Relaxed structures from a DFT study of the reaction O-ZnEt* + N2O → O-Zn(OEt)* + N2 (oxidant's insertion; following O-H* + ZnEt2 → O-ZnEt* + C2H6; the grafted Zn is bonded to one O and one OH of the surface) on hydroxylated wurtzite ZnO(0001), with 5.6 bridging OH per nm²

They can include metastable forms and reference structures, such as a clean host or a free molecule. Learned potentials proposed many of the starting structures, and made any amorphous part.

A slab (C2H16O55Zn49), relaxed in r2SCAN+rVV10 with the first 54 atoms held:
122
Lattice="11.174 0 0 -5.587 9.677 0 0 0 27.5" pbc="T T F"
H 0.863 1.576 6
H 6.45 1.576 6
H 0.863 4.802 6
H 6.45 4.801 6
H 0.863 8.027 6
H 6.45 8.027 6
O 0.86 1.577 6.964
O 6.447 1.577 6.964
O 3.672 3.197 6.997
O 9.259 3.197 6.997
O 0.86 4.803 6.964
O 6.447 4.803 6.964
O -1.915 6.423 6.997
O 3.672 6.423 6.997
O 0.86 8.028 6.964
O 6.447 8.029 6.964
O -1.915 9.648 6.997
O 3.672 9.649 6.997
Zn 4.475 1.585 7.592
Zn 10.062 1.585 7.592
Zn 1.898 3.19 7.625
Zn 7.486 3.19 7.625
Zn -1.112 4.81 7.592
Zn 4.475 4.81 7.592
Zn -3.689 6.416 7.625
Zn 1.899 6.416 7.625
Zn -1.112 8.036 7.592
Zn 4.475 8.036 7.592
Zn -3.689 9.642 7.625
Zn 1.898 9.642 7.625
O 4.606 1.587 9.586
O 10.193 1.587 9.586
O 1.751 3.179 9.559
O 7.339 3.179 9.559
O -0.981 4.812 9.586
O 4.606 4.812 9.586
O 1.752 6.405 9.559
O 7.339 6.405 9.559
O -0.981 8.038 9.586
O 4.606 8.038 9.586
O -3.836 9.63 9.559
O 1.751 9.63 9.559
Zn 3.638 3.2 10.166
Zn 9.225 3.2 10.166
Zn -1.949 6.425 10.166
Zn 3.638 6.425 10.166
Zn -1.949 9.651 10.166
Zn 3.638 9.651 10.166
Zn 0.864 1.565 10.272
Zn 6.451 1.565 10.272
Zn 0.864 4.791 10.272
Zn 6.451 4.79 10.272
Zn 0.864 8.016 10.272
Zn 6.451 8.016 10.272
O 3.558 3.192 12.143
O 9.151 3.18 12.119
O -1.983 6.404 12.127
O 3.612 6.433 12.125
O -1.989 9.641 12.117
O 3.592 9.662 12.145
O 6.452 1.554 12.227
O 0.901 4.808 12.242
O 6.451 4.801 12.217
O 0.904 8.048 12.216
O 6.475 8.011 12.217
O 0.876 1.579 12.258
Zn 4.546 1.584 12.702
Zn 10.127 1.599 12.734
Zn -1.028 4.774 12.669
Zn 4.545 4.802 12.699
Zn -1.009 8.031 12.655
Zn 4.566 8.05 12.702
Zn 7.337 3.181 12.925
Zn 1.808 6.448 12.918
Zn 7.373 6.397 12.934
Zn -3.789 9.612 12.905
Zn 1.767 3.194 12.987
Zn 1.787 9.646 12.992
O 4.47 1.575 14.628
O -1.023 4.693 14.592
O 4.487 4.8 14.625
O -1.007 8.015 14.576
O 4.586 8.083 14.632
O 10.121 1.662 14.683
O 7.272 3.178 14.894
O 7.44 6.374 14.914
O 1.869 6.504 14.907
O -3.747 9.567 14.9
O 1.817 9.662 14.994
O 1.714 3.196 15.089
Zn -1.805 6.381 15.204
Zn 3.763 6.461 15.32
Zn -1.849 9.592 15.324
Zn 9.32 0 15.355
Zn 0.747 1.454 15.42
Zn 3.688 3.194 15.367
Zn 9.16 3.212 15.37
Zn 0.738 4.95 15.459
Zn 6.227 1.568 15.569
Zn 6.258 4.8 15.57
Zn 0.673 7.995 15.64
Zn 6.333 7.977 15.582
O 10.951 0.071 16.683
O 5.259 3.168 16.719
O -0.224 6.252 16.666
O 5.358 6.42 16.66
O -0.306 9.582 16.695
O -1.781 3.605 17.32
H -3.294 8.001 17.465
H 10.888 0.151 17.639
H 5.409 6.364 17.619
H -0.462 9.52 17.641
H 5.141 3.179 17.673
Zn -1.565 5.501 17.715
H 8.694 3.22 17.857
C -3.053 7.675 18.509
O -2.974 6.287 18.607
H -2.089 8.165 18.742
H 6.072 7.828 19.18
C -4.118 8.228 19.438
H -4.162 9.32 19.377
H -3.899 7.945 20.469

A slab (C2H16O55Zn49), relaxed in r2SCAN+rVV10 with the first 54 atoms held:
122
Lattice="11.174 0 0 -5.587 9.677 0 0 0 27.5" pbc="T T F"
H 0.863 1.576 6
H 6.45 1.576 6
H 0.863 4.802 6
H 6.45 4.802 6
H 0.863 8.027 6
H 6.45 8.027 6
O 0.86 1.577 6.964
O 6.447 1.577 6.964
O 3.672 3.197 6.997
O 9.259 3.197 6.997
O 0.86 4.803 6.964
O 6.447 4.803 6.964
O -1.915 6.423 6.997
O 3.672 6.423 6.997
O 0.86 8.028 6.964
O 6.447 8.029 6.964
O -1.915 9.648 6.997
O 3.672 9.648 6.997
Zn 4.475 1.585 7.592
Zn 10.062 1.585 7.592
Zn 1.898 3.19 7.626
Zn 7.486 3.19 7.626
Zn -1.112 4.81 7.592
Zn 4.475 4.81 7.592
Zn -3.688 6.416 7.626
Zn 1.898 6.416 7.626
Zn -1.112 8.036 7.592
Zn 4.475 8.036 7.592
Zn -3.688 9.642 7.626
Zn 1.898 9.642 7.626
O 4.606 1.587 9.586
O 10.193 1.587 9.586
O 1.752 3.179 9.559
O 7.339 3.179 9.559
O -0.981 4.812 9.586
O 4.606 4.812 9.586
O 1.752 6.405 9.559
O 7.339 6.405 9.559
O -0.981 8.038 9.586
O 4.606 8.038 9.586
O -3.836 9.63 9.559
O 1.752 9.63 9.559
Zn 3.638 3.2 10.166
Zn 9.225 3.2 10.166
Zn -1.949 6.425 10.166
Zn 3.638 6.425 10.166
Zn -1.949 9.651 10.166
Zn 3.638 9.651 10.166
Zn 0.864 1.565 10.272
Zn 6.451 1.565 10.272
Zn 0.864 4.791 10.272
Zn 6.451 4.79 10.272
Zn 0.864 8.016 10.272
Zn 6.451 8.016 10.272
O 3.559 3.192 12.141
O 9.152 3.182 12.117
O -1.99 6.406 12.128
O 3.613 6.433 12.122
O -1.986 9.64 12.119
O 3.592 9.663 12.142
O 6.454 1.557 12.226
O 0.898 4.807 12.24
O 6.457 4.803 12.22
O 0.897 8.048 12.216
O 6.48 8.006 12.22
O 0.877 1.576 12.257
Zn 4.548 1.585 12.698
Zn 10.127 1.601 12.731
Zn -1.033 4.779 12.671
Zn 4.549 4.802 12.693
Zn -1.015 8.025 12.67
Zn 4.569 8.051 12.693
Zn 7.341 3.181 12.929
Zn 1.806 6.448 12.908
Zn -3.788 9.611 12.904
Zn 1.767 3.193 12.981
Zn 7.378 6.395 12.955
Zn 1.787 9.646 12.984
O 4.473 1.581 14.625
O -1.029 4.702 14.59
O 4.489 4.8 14.618
O -1.022 8.005 14.591
O 4.585 8.088 14.622
O 10.121 1.664 14.678
O 7.278 3.173 14.898
O 7.429 6.373 14.947
O 1.868 6.504 14.895
O -3.746 9.569 14.902
O 1.817 9.657 14.984
O 1.714 3.196 15.081
Zn 9.318 0.004 15.345
Zn -1.81 6.369 15.264
Zn 3.76 6.464 15.306
Zn -1.845 9.599 15.315
Zn 0.745 1.456 15.414
Zn 3.685 3.197 15.362
Zn 9.167 3.217 15.382
Zn 0.738 4.949 15.436
Zn 6.231 1.567 15.568
Zn 6.249 4.788 15.573
Zn 0.677 7.999 15.628
Zn 6.323 7.986 15.572
O 10.95 0.064 16.678
O 5.254 3.182 16.716
O -0.216 6.263 16.653
O 5.319 6.425 16.672
O -0.289 9.599 16.689
O -1.683 3.614 17.299
H 10.885 0.164 17.631
H 5.233 6.396 17.629
H -2.334 8.067 17.638
H -0.436 9.564 17.639
H 5.145 3.198 17.671
H 8.878 3.192 17.909
Zn -1.342 5.463 17.886
H -4.009 7.746 18.131
C -3.04 8.116 18.479
H -3.151 9.168 18.765
O -2.42 5.903 19.291
C -2.532 7.254 19.632
H -1.572 7.67 19.986
H -3.236 7.344 20.474

A slab (C2H16O55Zn49), relaxed in r2SCAN+rVV10 with the first 54 atoms held:
122
Lattice="11.174 0 0 -5.587 9.677 0 0 0 27.5" pbc="T T F"
H 0.863 1.576 6
H 6.45 1.576 6
H 0.863 4.802 6
H 6.45 4.802 6
H 0.863 8.027 6
H 6.45 8.027 6
O 0.86 1.577 6.964
O 6.447 1.577 6.964
O 3.672 3.197 6.997
O 9.259 3.197 6.997
O 0.86 4.803 6.964
O 6.447 4.803 6.964
O -1.915 6.423 6.997
O 3.672 6.423 6.997
O 0.86 8.028 6.964
O 6.447 8.029 6.964
O -1.915 9.648 6.997
O 3.672 9.648 6.997
Zn 4.475 1.585 7.592
Zn 10.062 1.585 7.592
Zn 1.898 3.19 7.626
Zn 7.486 3.19 7.626
Zn -1.112 4.81 7.592
Zn 4.475 4.81 7.592
Zn -3.688 6.416 7.626
Zn 1.898 6.416 7.626
Zn -1.112 8.036 7.592
Zn 4.475 8.036 7.592
Zn -3.688 9.642 7.626
Zn 1.898 9.642 7.626
O 4.606 1.587 9.586
O 10.193 1.587 9.586
O 1.752 3.179 9.559
O 7.339 3.179 9.559
O -0.981 4.812 9.586
O 4.606 4.812 9.586
O 1.752 6.405 9.559
O 7.339 6.405 9.559
O -0.981 8.038 9.586
O 4.606 8.038 9.586
O -3.836 9.63 9.559
O 1.752 9.63 9.559
Zn 3.638 3.2 10.166
Zn 9.225 3.2 10.166
Zn -1.949 6.425 10.166
Zn 3.638 6.425 10.166
Zn -1.949 9.651 10.166
Zn 3.638 9.651 10.166
Zn 0.864 1.565 10.272
Zn 6.451 1.565 10.272
Zn 0.864 4.791 10.272
Zn 6.451 4.79 10.272
Zn 0.864 8.016 10.272
Zn 6.451 8.016 10.272
O 3.559 3.193 12.141
O 9.153 3.182 12.117
O -1.989 6.406 12.128
O 3.612 6.433 12.123
O -1.986 9.639 12.119
O 3.593 9.663 12.141
O 6.453 1.558 12.225
O 0.898 4.807 12.24
O 6.457 4.803 12.22
O 0.896 8.047 12.217
O 6.48 8.006 12.221
O 0.878 1.576 12.256
Zn 4.548 1.585 12.698
Zn 10.128 1.601 12.729
Zn -1.033 4.78 12.672
Zn 4.549 4.802 12.692
Zn -1.015 8.025 12.671
Zn 4.569 8.051 12.693
Zn 7.342 3.181 12.929
Zn 1.805 6.447 12.909
Zn -3.788 9.611 12.905
Zn 1.767 3.193 12.982
Zn 7.378 6.395 12.954
Zn 1.787 9.646 12.983
O 4.472 1.582 14.625
O -1.03 4.702 14.591
O 4.488 4.801 14.617
O -1.021 8.005 14.593
O 4.585 8.088 14.622
O 10.122 1.663 14.675
O 7.279 3.173 14.898
O 7.429 6.372 14.946
O 1.866 6.503 14.897
O -3.746 9.568 14.904
O 1.818 9.657 14.982
O 1.713 3.196 15.082
Zn 9.319 0.005 15.344
Zn -1.81 6.369 15.267
Zn 3.759 6.464 15.305
Zn -1.845 9.6 15.316
Zn 0.744 1.456 15.418
Zn 3.684 3.199 15.362
Zn 9.168 3.216 15.381
Zn 0.736 4.948 15.44
Zn 6.231 1.569 15.567
Zn 6.248 4.788 15.574
Zn 0.68 8.002 15.625
Zn 6.324 7.984 15.57
O 10.948 0.069 16.679
O 5.254 3.185 16.715
O -0.22 6.26 16.658
O 5.318 6.426 16.671
O -0.285 9.604 16.688
O -1.669 3.598 17.297
H 10.88 0.176 17.632
H 5.235 6.398 17.628
H -0.428 9.577 17.638
H 5.15 3.208 17.671
H -2.292 8.069 17.695
H 8.891 3.179 17.907
Zn -1.35 5.456 17.882
H -3.992 7.717 18.065
C -3.052 8.086 18.487
H -3.195 9.126 18.798
O -2.467 5.851 19.27
C -2.616 7.19 19.644
H -1.686 7.601 20.075
H -3.376 7.246 20.438
